Relaxed point defects in ErScCu2Te4 (P3m1)

Each is one defect in a periodic cell, named by the atoms that it adds and removes. Nearby atoms may have rearranged, and its site needn't be the most stable one. Unless it was free, the lattice is the bulk crystal's, which may come from another functional.

Cu in place of one Te atom (Cu15Er7Sc7Te27, charge +1), loosely relaxed in r2SCAN+rVV10:
56
Lattice="-8.4886 -7.3514 0 -10.6108 3.6757 0 0 0 -13.5311" pbc="T T T"
Te -12.743 -4.905 -11.69
Te -8.505 -4.909 -11.72
Te -14.885 -1.216 -11.706
Te -10.616 -1.248 -11.712
Te -6.375 -1.241 -11.695
Te -2.102 -1.223 -11.705
Te -8.507 2.442 -11.696
Cu -12.762 -2.441 -10.973
Cu -4.228 -2.432 -10.956
Cu -10.613 -6.122 -10.922
Cu -8.5 -2.466 -10.935
Cu -16.999 -2.448 -10.938
Cu -10.61 1.198 -10.943
Cu -6.38 1.219 -10.941
Te -12.787 -2.379 -8.379
Te -4.151 -2.424 -8.371
Te -10.609 1.172 -8.36
Te -6.369 1.228 -8.35
Te -10.567 -6.111 -8.332
Te -8.491 -2.472 -8.344
Te -16.999 -2.42 -8.346
Sc -10.721 -3.609 -6.889
Sc -6.259 -3.597 -6.887
Sc -10.587 3.573 -6.863
Sc -14.846 -3.671 -6.8
Sc -8.485 -0.005 -6.788
Sc -4.252 0.002 -6.801
Sc -12.712 0.006 -6.687
Te -12.577 -4.981 -5.018
Te -10.592 -1.37 -4.996
Te -6.486 -1.343 -5.011
Te -15.047 -1.236 -4.993
Te -2.058 -1.096 -5.019
Te -8.489 2.584 -5.022
Cu -9.781 -5.621 -4.605
Cu -7.223 -5.638 -4.645
Cu -8.488 -3.406 -4.603
Cu -12.872 -2.481 -4.383
Cu -4.195 -2.404 -4.384
Cu -10.574 1.151 -4.394
Cu -6.345 1.2 -4.36
Cu -8.468 -4.904 -2.572
Te -16.941 -2.463 -1.865
Te -8.496 -2.427 -1.857
Te -10.619 -6.124 -1.849
Te -4.228 -2.426 -1.758
Te -10.582 1.231 -1.764
Te -12.745 -2.447 -1.75
Te -6.358 1.235 -1.749
Er -8.481 -7.331 -0.095
Er -10.609 -3.678 -0.078
Er -6.373 -3.68 -0.093
Er -12.721 0.007 -0.07
Er -14.841 -3.671 -0.035
Er -8.482 0.015 -0.042
Er -4.244 -0.001 -0.037

Cu in place of one Te atom (Cu15Er7Sc7Te27, charge +3), loosely relaxed in r2SCAN+rVV10:
56
Lattice="-8.4886 -7.3514 0 -10.6108 3.6757 0 0 0 -13.5311" pbc="T T T"
Er -4.289 -0.04 -13.528
Er -14.624 -3.807 -13.413
Er -6.299 -3.518 -13.368
Er -10.726 3.523 -13.363
Te -8.434 -4.953 -11.728
Te -14.844 -1.289 -11.72
Te -10.592 -1.257 -11.697
Te -8.455 2.467 -11.685
Te -12.636 -4.966 -11.603
Te -2.158 -1.307 -11.627
Te -6.385 -1.209 -11.587
Cu -12.71 -2.484 -10.953
Cu -10.574 1.207 -10.956
Cu -10.501 -6.217 -10.896
Cu -16.953 -2.453 -10.91
Cu -8.496 -2.513 -10.934
Cu -4.307 -2.533 -10.922
Cu -6.334 1.271 -10.911
Te -10.56 -6.119 -8.365
Te -12.689 -2.417 -8.399
Te -8.453 -2.431 -8.382
Te -4.153 -2.431 -8.387
Te -10.579 1.153 -8.399
Te -6.331 1.219 -8.364
Te -16.938 -2.434 -8.318
Sc -6.275 -3.546 -6.871
Sc -10.64 3.525 -6.866
Sc -14.723 -3.707 -6.849
Sc -10.597 -3.647 -6.849
Sc -12.713 -0.029 -6.778
Sc -8.46 0.021 -6.788
Sc -4.204 0.009 -6.817
Cu -16.921 -2.472 -5.584
Te -8.48 -4.928 -5.162
Te -12.682 -4.948 -5.05
Te -10.598 -1.251 -5.023
Te -2.141 -1.264 -5.039
Te -14.825 -1.241 -4.958
Te -6.36 -1.218 -5.031
Te -8.479 2.424 -4.973
Cu -10.572 -6.176 -4.286
Cu -12.706 -2.507 -4.338
Cu -8.467 -2.475 -4.334
Cu -4.274 -2.459 -4.277
Cu -10.624 1.213 -4.331
Cu -6.327 1.238 -4.305
Cu -9.384 -4.391 -2.849
Te -10.57 -6.259 -1.671
Te -12.722 -2.504 -1.735
Te -4.258 -2.517 -1.691
Te -8.346 -2.417 -1.7
Te -10.571 1.283 -1.734
Te -6.361 1.266 -1.709
Er -12.694 -0.066 -0.065
Er -10.543 -3.675 -0.026
Er -8.511 0.074 -0.008

Cu in place of one Te atom (Cu15Er7Sc7Te27, charge -1), loosely relaxed in r2SCAN+rVV10:
56
Lattice="-8.4886 -7.3514 0 -10.6108 3.6757 0 0 0 -13.5311" pbc="T T T"
Te -12.703 -4.896 -11.706
Te -8.5 -4.89 -11.66
Te -14.911 -1.216 -11.699
Te -10.638 -1.209 -11.695
Te -6.346 -1.209 -11.715
Te -2.136 -1.212 -11.675
Te -8.504 2.448 -11.696
Cu -12.777 -2.433 -10.975
Cu -8.487 -2.409 -11.018
Cu -6.355 1.253 -10.987
Cu -17.007 -2.462 -10.88
Cu -4.244 -2.447 -10.913
Cu -10.627 1.244 -10.93
Cu -10.6 -6.12 -10.849
Te -12.824 -2.358 -8.392
Te -8.509 -2.369 -8.425
Te -6.36 1.266 -8.404
Te -10.562 -6.126 -8.28
Te -16.993 -2.469 -8.307
Te -4.285 -2.432 -8.34
Te -10.661 1.264 -8.348
Sc -10.7 -3.595 -6.911
Sc -8.513 0.096 -6.869
Sc -6.449 -3.699 -6.796
Sc -4.316 0 -6.795
Sc -19.055 -3.679 -6.663
Sc -14.808 -3.695 -6.741
Sc -12.76 0.032 -6.733
Cu -8.616 -2.539 -5.517
Cu -8.587 -4.853 -5.27
Te -12.574 -4.936 -5.048
Te -15.08 -1.311 -4.982
Te -6.44 -1.263 -5.01
Te -10.726 -1.199 -4.987
Te -2.223 -1.18 -5.017
Te -8.407 2.35 -5.012
Cu -17.397 -2.495 -4.377
Cu -12.889 -2.491 -4.352
Cu -4.294 -2.526 -4.34
Cu -6.212 1.208 -4.347
Cu -10.657 1.302 -4.32
Cu -9.096 -6.773 -3.905
Te -10.564 -6.088 -1.81
Te -8.487 -2.434 -1.846
Te -16.993 -2.441 -1.748
Te -12.738 -2.428 -1.726
Te -4.244 -2.437 -1.733
Te -6.329 1.248 -1.735
Te -10.612 1.251 -1.712
Er -10.554 -3.636 -0.085
Er -6.42 -3.643 -0.078
Er -8.471 -0.03 -0.077
Er -4.193 0.026 -0.077
Er -8.495 -7.313 -0.022
Er -14.854 -3.656 -0.042
Er -12.748 0.015 -0.033

Cu in place of one Te atom (Cu15Er7Sc7Te27, charge -3), loosely relaxed in r2SCAN+rVV10:
56
Lattice="-8.4886 -7.3514 0 -10.6108 3.6757 0 0 0 -13.5311" pbc="T T T"
Er -8.477 -0.063 -13.529
Er -12.729 0.012 -13.483
Te -12.763 -4.874 -11.664
Te -6.345 -1.239 -11.67
Te -8.518 2.418 -11.658
Te -8.494 -4.903 -11.623
Te -10.619 -1.256 -11.642
Te -14.883 -1.212 -11.635
Te -2.106 -1.225 -11.626
Cu -10.65 -6.107 -10.919
Cu -16.979 -2.478 -10.887
Cu -8.473 -2.434 -10.884
Cu -6.378 1.219 -10.885
Cu -12.764 -2.43 -10.839
Cu -4.226 -2.436 -10.847
Cu -10.621 1.19 -10.835
Te -10.622 -6.099 -8.341
Te -4.267 -2.482 -8.277
Te -16.952 -2.437 -8.322
Te -12.674 -2.425 -8.276
Te -8.465 -2.429 -8.322
Te -10.613 1.248 -8.279
Te -6.361 1.237 -8.319
Sc -14.767 -3.656 -6.768
Sc -4.26 -0.058 -6.789
Sc -8.483 -7.228 -6.688
Sc -12.74 0.022 -6.697
Sc -8.519 0.036 -6.749
Sc -10.47 -3.699 -6.641
Sc -6.505 -3.732 -6.603
Cu -10.525 -6.07 -5.281
Cu -8.494 -4.929 -5.211
Cu -17.087 -2.422 -5.147
Te -12.784 -4.909 -4.965
Te -6.356 -1.205 -4.978
Te -8.48 2.383 -4.979
Te -14.814 -1.277 -4.938
Te -2.193 -1.26 -4.948
Te -10.618 -1.158 -4.943
Cu -8.508 -2.63 -4.842
Cu -4.29 -2.501 -4.262
Cu -12.678 -2.467 -4.24
Cu -6.373 1.208 -4.189
Cu -10.648 1.292 -4.227
Te -10.582 -6.1 -1.763
Te -8.481 -2.472 -1.782
Te -16.993 -2.43 -1.758
Te -4.228 -2.437 -1.659
Te -12.731 -2.435 -1.646
Te -10.603 1.227 -1.644
Te -6.354 1.235 -1.629
Er -8.481 -7.293 -0.034
Er -10.568 -3.701 -0.032
Er -6.394 -3.691 -0.04
Er -14.916 -3.629 0
Er -4.165 0.045 -0.003

Cu in place of one Te atom (Cu15Er7Sc7Te27, charge -2, atomic moments summing to 0.7 μB), loosely relaxed in r2SCAN+rVV10:
56
Lattice="-8.4886 -7.3514 0 -10.6108 3.6757 0 0 0 -13.5311" pbc="T T T"
Er -14.913 -3.629 -13.521
Er -12.732 0.012 -13.482
Er -4.167 0.047 -13.521
Te -6.35 -1.237 -11.66
Te -12.751 -4.882 -11.633
Te -8.499 -4.912 -11.599
Te -10.625 -1.259 -11.644
Te -14.887 -1.211 -11.626
Te -2.114 -1.225 -11.607
Te -8.512 2.416 -11.647
Cu -10.638 -6.12 -10.868
Cu -16.981 -2.482 -10.886
Cu -12.769 -2.429 -10.859
Cu -8.483 -2.439 -10.91
Cu -10.619 1.192 -10.881
Cu -6.374 1.219 -10.889
Cu -4.237 -2.438 -10.845
Te -10.616 -6.11 -8.271
Te -4.275 -2.475 -8.273
Te -16.927 -2.449 -8.314
Te -12.698 -2.408 -8.287
Te -8.466 -2.413 -8.345
Te -10.611 1.208 -8.309
Te -6.363 1.241 -8.311
Sc -4.317 -0.073 -6.76
Sc -19.037 -3.662 -6.737
Sc -14.755 -3.669 -6.75
Sc -10.505 -3.607 -6.691
Sc -12.745 0.023 -6.699
Sc -8.513 0.039 -6.75
Sc -6.508 -3.718 -6.643
Cu -10.531 -6.081 -5.427
Cu -8.484 -4.919 -5.204
Cu -17.089 -2.444 -5.192
Te -8.438 2.378 -4.957
Te -12.719 -4.902 -4.941
Cu -8.551 -2.615 -4.869
Te -14.855 -1.251 -4.929
Te -6.385 -1.234 -4.946
Te -2.165 -1.223 -4.937
Te -10.651 -1.139 -4.93
Cu -12.727 -2.454 -4.235
Cu -4.269 -2.467 -4.245
Cu -6.31 1.197 -4.196
Cu -10.625 1.314 -4.213
Te -8.488 -2.473 -1.789
Te -16.99 -2.446 -1.751
Te -10.584 -6.11 -1.739
Te -4.231 -2.431 -1.65
Te -12.728 -2.441 -1.642
Te -10.604 1.238 -1.637
Te -6.343 1.24 -1.63
Er -8.479 -7.288 -0.021
Er -10.565 -3.708 -0.028
Er -6.402 -3.701 -0.041
Er -8.476 -0.067 -0.006

Cu in place of one Er atom (Cu15Er6Sc7Te28, charge -2), loosely relaxed in r2SCAN+rVV10:
56
Lattice="-8.4886 -7.3514 0 -10.6108 3.6757 0 0 0 -13.5311" pbc="T T T"
Er -14.893 -3.671 -13.526
Er -10.581 -3.699 -13.518
Er -6.407 -3.687 -13.515
Er -12.716 0.05 -13.512
Er -4.194 -0.026 -13.516
Er -8.48 0.065 -13.521
Te -8.502 -4.993 -11.766
Te -8.565 2.481 -11.76
Te -12.774 -4.921 -11.658
Te -14.869 -1.212 -11.654
Te -10.603 -1.247 -11.659
Te -6.391 -1.238 -11.654
Te -2.084 -1.208 -11.729
Cu -10.647 -6.12 -10.952
Cu -8.49 -2.588 -10.977
Cu -12.747 -2.454 -10.968
Cu -4.187 -2.387 -10.982
Cu -6.494 1.258 -10.983
Cu -16.974 -2.444 -10.948
Cu -10.619 1.201 -10.945
Te -10.589 -6.113 -8.38
Te -16.974 -2.427 -8.377
Te -12.718 -2.432 -8.38
Te -8.472 -2.441 -8.378
Te -4.237 -2.428 -8.376
Te -10.586 1.247 -8.373
Te -6.355 1.24 -8.382
Sc -8.474 -7.335 -6.807
Sc -14.855 -3.662 -6.83
Sc -10.593 -3.667 -6.819
Sc -6.356 -3.659 -6.812
Sc -12.723 0.028 -6.828
Sc -8.473 0.011 -6.817
Sc -4.229 0.022 -6.821
Te -12.766 -4.889 -5.075
Te -14.842 -1.226 -5.078
Te -10.619 -1.249 -5.071
Te -2.134 -1.233 -5.056
Te -8.508 2.442 -5.055
Te -8.504 -4.915 -5.046
Te -6.378 -1.233 -5.047
Cu -10.662 -6.114 -4.261
Cu -8.502 -2.461 -4.258
Cu -4.254 -2.458 -4.262
Cu -16.96 -2.439 -4.267
Cu -10.63 1.189 -4.25
Cu -6.387 1.226 -4.265
Cu -12.735 -2.45 -4.228
Te -10.641 -6.098 -1.712
Te -4.252 -2.455 -1.694
Te -16.932 -2.406 -1.719
Te -12.713 -2.437 -1.664
Te -8.479 -2.414 -1.69
Te -10.601 1.199 -1.704
Te -6.336 1.231 -1.701
Cu -8.471 -7.332 -1.46

Cu in place of one Er atom (Cu15Er6Sc7Te28, charge -1, atomic moments summing to 0.8 μB), loosely relaxed in r2SCAN+rVV10:
56
Lattice="-8.4886 -7.3514 0 -10.6108 3.6757 0 0 0 -13.5311" pbc="T T T"
Er -14.894 -3.679 -13.523
Er -10.589 -3.673 -13.517
Er -6.414 -3.652 -13.514
Er -12.732 0.037 -13.502
Er -4.204 -0.032 -13.516
Er -8.473 0.052 -13.521
Te -8.493 -4.992 -11.781
Te -8.571 2.482 -11.771
Te -12.766 -4.925 -11.656
Te -14.87 -1.209 -11.654
Te -2.074 -1.207 -11.743
Te -10.597 -1.249 -11.646
Te -6.381 -1.227 -11.637
Cu -10.639 -6.128 -10.954
Cu -8.481 -2.595 -10.971
Cu -12.749 -2.462 -10.959
Cu -4.174 -2.388 -10.971
Cu -6.502 1.27 -10.972
Cu -16.974 -2.452 -10.943
Cu -10.623 1.196 -10.94
Te -10.585 -6.11 -8.383
Te -16.972 -2.424 -8.376
Te -12.718 -2.428 -8.375
Te -8.471 -2.439 -8.377
Te -4.235 -2.426 -8.372
Te -6.353 1.243 -8.379
Te -10.583 1.251 -8.37
Sc -8.477 -7.333 -6.805
Sc -14.854 -3.66 -6.825
Sc -10.596 -3.667 -6.821
Sc -6.356 -3.654 -6.81
Sc -12.718 0.032 -6.825
Sc -8.471 0.01 -6.816
Sc -4.228 0.023 -6.819
Te -12.759 -4.892 -5.069
Te -10.619 -1.257 -5.072
Te -14.849 -1.23 -5.065
Te -2.134 -1.232 -5.05
Te -8.504 -4.912 -5.046
Te -6.374 -1.232 -5.044
Te -8.504 2.438 -5.048
Cu -10.652 -6.111 -4.263
Cu -8.495 -2.458 -4.266
Cu -4.253 -2.458 -4.267
Cu -16.968 -2.44 -4.274
Cu -10.628 1.183 -4.278
Cu -6.38 1.227 -4.269
Cu -12.736 -2.448 -4.236
Te -10.612 -6.091 -1.716
Te -4.247 -2.457 -1.697
Te -16.971 -2.388 -1.727
Te -12.747 -2.421 -1.67
Te -8.497 -2.409 -1.696
Te -10.612 1.175 -1.732
Te -6.33 1.237 -1.702
Cu -10.593 3.644 -1.449

Cu in place of one Sc atom (Cu15Er7Sc6Te28, charge -2), relaxed in r2SCAN+rVV10:
56
Lattice="-8.4886 -7.3514 0 -10.6108 3.6757 0 0 0 -13.5311" pbc="T T T"
Te -12.768 -4.897 -11.703
Te -8.504 -4.923 -11.673
Te -10.624 -1.254 -11.709
Te -14.84 -1.236 -11.709
Te -6.379 -1.241 -11.677
Te -2.133 -1.239 -11.676
Te -8.509 2.437 -11.676
Cu -10.663 -6.121 -10.925
Cu -12.737 -2.458 -10.89
Cu -8.504 -2.464 -10.925
Cu -4.256 -2.465 -10.924
Cu -16.959 -2.442 -10.927
Cu -10.627 1.185 -10.913
Cu -6.389 1.217 -10.923
Te -10.656 -6.089 -8.372
Te -4.24 -2.456 -8.362
Te -16.904 -2.402 -8.375
Te -8.472 -2.419 -8.362
Te -10.596 1.179 -8.366
Te -6.328 1.226 -8.361
Te -12.712 -2.439 -8.332
Cu -8.468 -7.333 -8.208
Sc -14.871 -3.677 -6.782
Sc -10.567 -3.684 -6.767
Sc -6.402 -3.676 -6.771
Sc -12.721 0.047 -6.767
Sc -4.189 -0.034 -6.772
Sc -8.458 0.056 -6.771
Te -8.489 -4.954 -5.118
Te -2.114 -1.222 -5.089
Te -8.524 2.454 -5.118
Te -12.758 -4.93 -5.029
Te -14.867 -1.231 -5.026
Te -10.607 -1.243 -5.021
Te -6.379 -1.245 -5.018
Cu -10.624 -6.119 -4.32
Cu -8.495 -2.563 -4.329
Cu -16.973 -2.462 -4.304
Cu -12.738 -2.461 -4.322
Cu -4.191 -2.419 -4.334
Cu -10.622 1.207 -4.328
Cu -6.466 1.24 -4.33
Te -10.596 -6.129 -1.727
Te -16.98 -2.442 -1.72
Te -12.724 -2.449 -1.72
Te -8.477 -2.444 -1.719
Te -4.246 -2.444 -1.715
Te -10.587 1.243 -1.732
Te -6.358 1.222 -1.723
Er -19.095 -3.673 -0.022
Er -14.861 -3.674 -0.041
Er -10.603 -3.682 -0.036
Er -6.362 -3.674 -0.022
Er -12.72 0.013 -0.047
Er -8.482 0.002 -0.028
Er -4.234 0.004 -0.028

Cu in place of one Sc atom (Cu15Er7Sc6Te28, charge -1, atomic moments summing to 0.8 μB), loosely relaxed in r2SCAN+rVV10:
56
Lattice="-8.4886 -7.3514 0 -10.6108 3.6757 0 0 0 -13.5311" pbc="T T T"
Te -12.759 -4.897 -11.701
Te -8.501 -4.921 -11.674
Te -10.62 -1.254 -11.708
Te -14.845 -1.238 -11.7
Te -6.377 -1.24 -11.68
Te -2.129 -1.237 -11.672
Te -8.507 2.436 -11.673
Cu -10.652 -6.117 -10.926
Cu -12.734 -2.453 -10.903
Cu -8.499 -2.463 -10.936
Cu -4.253 -2.462 -10.937
Cu -16.963 -2.443 -10.932
Cu -10.625 1.185 -10.923
Cu -6.381 1.22 -10.937
Te -10.637 -6.082 -8.374
Te -4.246 -2.453 -8.37
Te -16.924 -2.379 -8.379
Te -8.489 -2.41 -8.371
Te -10.61 1.169 -8.374
Te -6.329 1.233 -8.369
Te -12.73 -2.431 -8.34
Cu -19.069 -3.683 -8.206
Sc -14.876 -3.683 -6.782
Sc -10.573 -3.669 -6.768
Sc -6.406 -3.654 -6.774
Sc -12.738 0.034 -6.765
Sc -4.199 -0.035 -6.774
Sc -8.456 0.053 -6.776
Te -8.489 -4.964 -5.129
Te -2.11 -1.228 -5.095
Te -8.527 2.456 -5.119
Te -12.757 -4.934 -5.025
Te -14.872 -1.234 -5.022
Te -10.601 -1.246 -5.014
Te -6.371 -1.243 -5.007
Cu -10.625 -6.133 -4.311
Cu -8.49 -2.576 -4.323
Cu -16.983 -2.469 -4.285
Cu -12.74 -2.467 -4.313
Cu -4.181 -2.427 -4.317
Cu -10.625 1.203 -4.317
Cu -6.475 1.24 -4.316
Te -10.591 -6.129 -1.727
Te -16.978 -2.441 -1.713
Te -12.72 -2.444 -1.716
Te -8.476 -2.443 -1.718
Te -4.239 -2.441 -1.708
Te -10.584 1.247 -1.73
Te -6.353 1.224 -1.72
Er -19.094 -3.673 -0.022
Er -14.857 -3.674 -0.04
Er -10.603 -3.681 -0.04
Er -6.362 -3.672 -0.025
Er -12.716 0.013 -0.046
Er -8.481 0.003 -0.032
Er -4.232 0.005 -0.028

Sc in place of one Te atom (Cu14Er7Sc8Te27, charge +1), loosely relaxed in r2SCAN+rVV10:
56
Lattice="-8.4886 -7.3514 0 -10.6108 3.6757 0 0 0 -13.5311" pbc="T T T"
Er -14.824 -3.691 -13.501
Er -10.624 -3.692 -13.505
Er -6.366 -3.68 -13.51
Er -12.75 0.008 -13.512
Er -0.012 -0.008 -13.465
Te -14.904 -1.244 -11.653
Te -10.622 -1.248 -11.677
Te -6.392 -1.234 -11.678
Te -12.692 -4.951 -11.61
Te -8.494 -4.911 -11.618
Te -2.152 -1.19 -11.601
Te -8.492 2.423 -11.635
Cu -12.759 -2.471 -10.978
Cu -10.643 1.22 -10.97
Cu -17.001 -2.477 -10.852
Cu -8.507 -2.454 -10.906
Cu -4.273 -2.463 -10.914
Cu -6.357 1.219 -10.91
Cu -10.543 -6.109 -10.67
Te -12.92 -2.36 -8.394
Te -10.66 1.056 -8.397
Te -17.017 -2.509 -8.26
Te -8.551 -2.463 -8.316
Te -4.294 -2.418 -8.342
Te -6.365 1.203 -8.339
Te -10.483 -6.046 -8.084
Sc -6.398 -3.658 -6.766
Sc -10.877 -3.445 -6.816
Sc -8.518 0.003 -6.799
Sc -10.59 3.346 -6.777
Sc -14.822 -3.747 -6.718
Sc -12.835 0.029 -6.693
Sc -4.29 -0.025 -6.723
Cu -8.762 -5.03 -5.998
Cu -17.34 -2.431 -5.307
Cu -8.662 -2.776 -5.139
Te -12.621 -4.966 -4.983
Te -6.486 -1.289 -4.955
Te -2.186 -1.173 -4.977
Te -8.487 2.354 -4.95
Te -15.014 -1.283 -4.929
Te -10.736 -1.206 -4.939
Cu -12.875 -2.527 -4.285
Cu -4.285 -2.47 -4.329
Cu -6.292 1.21 -4.327
Cu -10.701 1.258 -4.253
Sc -8.462 -4.947 -3.359
Te -10.574 -6.131 -1.796
Te -16.991 -2.47 -1.759
Te -8.503 -2.484 -1.804
Te -12.74 -2.451 -1.666
Te -4.248 -2.447 -1.693
Te -10.622 1.241 -1.659
Te -6.351 1.236 -1.7
Er -8.492 0.009 -0.024
Er -4.243 -0.013 -0.018

Sc in place of one Te atom (Cu14Er7Sc8Te27, charge +3), loosely relaxed in r2SCAN+rVV10:
56
Lattice="-8.4886 -7.3514 0 -10.6108 3.6757 0 0 0 -13.5311" pbc="T T T"
Er -14.808 -3.726 -13.504
Er -10.683 -3.727 -13.469
Er -6.295 -3.707 -13.471
Er -8.494 0.071 -13.522
Er -10.619 3.629 -13.468
Te -10.608 -1.265 -11.703
Te -6.404 -1.248 -11.675
Te -12.74 -4.967 -11.598
Te -8.493 -4.911 -11.64
Te -14.867 -1.271 -11.644
Te -2.144 -1.24 -11.64
Te -8.49 2.446 -11.612
Cu -12.725 -2.491 -10.972
Cu -4.281 -2.476 -10.991
Cu -10.621 1.199 -11.011
Cu -10.578 -6.143 -10.879
Cu -8.513 -2.469 -10.894
Cu -17.001 -2.445 -10.861
Cu -6.394 1.187 -10.895
Te -12.864 -2.378 -8.395
Te -4.199 -2.381 -8.417
Te -10.618 0.983 -8.442
Te -10.486 -6.089 -8.267
Te -8.477 -2.479 -8.317
Te -16.993 -2.431 -8.264
Te -6.366 1.214 -8.333
Sc -10.553 3.319 -6.979
Sc -10.765 -3.513 -6.945
Sc -6.25 -3.546 -6.894
Sc -14.829 -3.723 -6.762
Sc -12.808 0.043 -6.755
Sc -8.474 -0.03 -6.76
Sc -4.202 0.041 -6.832
Cu -9.694 -5.814 -5.47
Cu -7.113 -5.878 -5.404
Te -12.464 -4.961 -5.01
Te -15.125 -1.26 -4.958
Te -10.814 -1.285 -5.015
Te -6.333 -1.233 -5.025
Te -2.077 -1.142 -5.04
Te -8.462 2.504 -4.984
Cu -10.587 1.193 -4.351
Cu -12.994 -2.548 -4.277
Cu -4.167 -2.472 -4.319
Cu -6.228 1.285 -4.335
Cu -8.566 -1.928 -4.176
Sc -8.464 -4.986 -3.113
Te -10.594 -6.168 -1.783
Te -16.958 -2.492 -1.742
Te -12.748 -2.484 -1.692
Te -8.496 -2.499 -1.713
Te -4.24 -2.456 -1.718
Te -10.591 1.216 -1.73
Te -6.349 1.211 -1.727
Er -12.727 -0.011 -0.038
Er -4.267 -0.043 0

Sc in place of one Te atom (Cu14Er7Sc8Te27, charge +5), loosely relaxed in r2SCAN+rVV10:
56
Lattice="-8.4886 -7.3514 0 -10.6108 3.6757 0 0 0 -13.5311" pbc="T T T"
Er -4.257 0.039 -13.505
Er -12.823 0.071 -13.526
Er -6.446 -3.441 -13.39
Er -0.232 -0.047 -13.358
Er -14.737 -3.746 -13.218
Te -8.531 -4.877 -11.663
Te -14.949 -1.206 -11.678
Te -10.705 -1.2 -11.685
Te -8.563 2.473 -11.671
Te -6.45 -1.125 -11.606
Te -12.714 -4.901 -11.543
Te -2.238 -1.241 -11.542
Cu -17.042 -2.44 -11.007
Cu -8.568 -2.41 -10.978
Cu -10.588 -6.145 -10.867
Cu -4.399 -2.451 -10.885
Cu -12.815 -2.414 -10.927
Cu -10.673 1.242 -10.898
Cu -6.416 1.334 -10.888
Te -17.025 -2.423 -8.359
Te -8.541 -2.368 -8.422
Te -12.625 -2.343 -8.379
Te -10.72 -6.033 -8.333
Te -4.243 -2.516 -8.344
Te -6.373 1.211 -8.348
Te -10.567 1.275 -8.341
Sc -14.733 -3.633 -7.06
Sc -6.495 -3.572 -6.908
Sc -0.188 0.051 -6.868
Sc -10.532 -3.599 -6.774
Sc -4.283 -0.101 -6.834
Sc -8.474 0.012 -6.799
Sc -12.654 0.063 -6.796
Cu -16.927 -2.486 -5.667
Te -12.791 -4.899 -5.053
Te -8.491 -4.937 -4.976
Te -6.395 -1.287 -5.034
Te -10.566 -1.182 -5.005
Te -2.183 -1.212 -5.031
Te -14.866 -1.216 -4.925
Te -8.535 2.437 -4.911
Cu -10.638 -6.129 -4.259
Cu -8.502 -2.494 -4.267
Cu -12.62 -2.401 -4.335
Cu -6.383 1.09 -4.284
Cu -4.263 -2.409 -4.226
Cu -10.719 1.242 -4.225
Sc -14.874 -3.67 -3.413
Te -10.615 -6.102 -1.689
Te -12.874 -2.415 -1.689
Te -8.52 -2.439 -1.697
Te -4.377 -2.414 -1.672
Te -10.682 1.345 -1.678
Te -6.461 1.336 -1.673
Er -10.605 -3.666 0.001
Er -8.646 0.03 -0.009

Sc in place of one Te atom (Cu14Er7Sc8Te27, charge -1), loosely relaxed in r2SCAN+rVV10:
56
Lattice="-8.4886 -7.3514 0 -10.6108 3.6757 0 0 0 -13.5311" pbc="T T T"
Er -12.725 0.004 -13.516
Te -12.749 -4.901 -11.682
Te -14.88 -1.242 -11.661
Te -10.602 -1.238 -11.663
Te -6.365 -1.244 -11.689
Te -2.131 -1.226 -11.65
Te -8.509 2.438 -11.685
Te -8.499 -4.906 -11.634
Cu -10.632 -6.121 -10.884
Cu -16.993 -2.464 -10.869
Cu -12.734 -2.45 -10.903
Cu -8.482 -2.45 -10.87
Cu -4.252 -2.463 -10.891
Cu -10.623 1.223 -10.886
Cu -6.385 1.215 -10.94
Te -6.361 1.236 -8.375
Te -10.601 -6.106 -8.298
Te -4.288 -2.5 -8.326
Te -16.969 -2.437 -8.29
Te -12.649 -2.44 -8.331
Te -8.475 -2.441 -8.294
Te -10.615 1.303 -8.321
Sc -14.741 -3.673 -6.812
Sc -4.294 -0.073 -6.828
Sc -12.725 0.021 -6.765
Sc -8.524 0.084 -6.807
Sc -8.483 -7.239 -6.636
Sc -10.524 -3.7 -6.642
Sc -6.456 -3.72 -6.628
Cu -10.439 -6.021 -5.228
Cu -17.123 -2.372 -5.164
Cu -8.518 -2.635 -5.106
Te -12.774 -4.943 -4.996
Te -14.797 -1.276 -4.986
Te -2.211 -1.254 -4.992
Te -6.363 -1.21 -5
Te -10.628 -1.145 -4.974
Te -8.459 2.41 -4.998
Cu -12.676 -2.498 -4.277
Cu -4.301 -2.513 -4.262
Cu -10.645 1.32 -4.275
Cu -6.378 1.197 -4.215
Sc -8.487 -4.925 -3.788
Te -10.574 -6.1 -1.811
Te -8.482 -2.479 -1.829
Te -16.998 -2.429 -1.818
Te -4.239 -2.455 -1.672
Te -12.718 -2.432 -1.674
Te -10.606 1.234 -1.675
Te -6.359 1.232 -1.658
Er -8.489 -7.323 -0.014
Er -10.587 -3.682 -0.011
Er -6.384 -3.689 -0.02
Er -14.873 -3.644 -0.032
Er -8.486 -0.029 -0.027
Er -4.203 0.015 -0.028
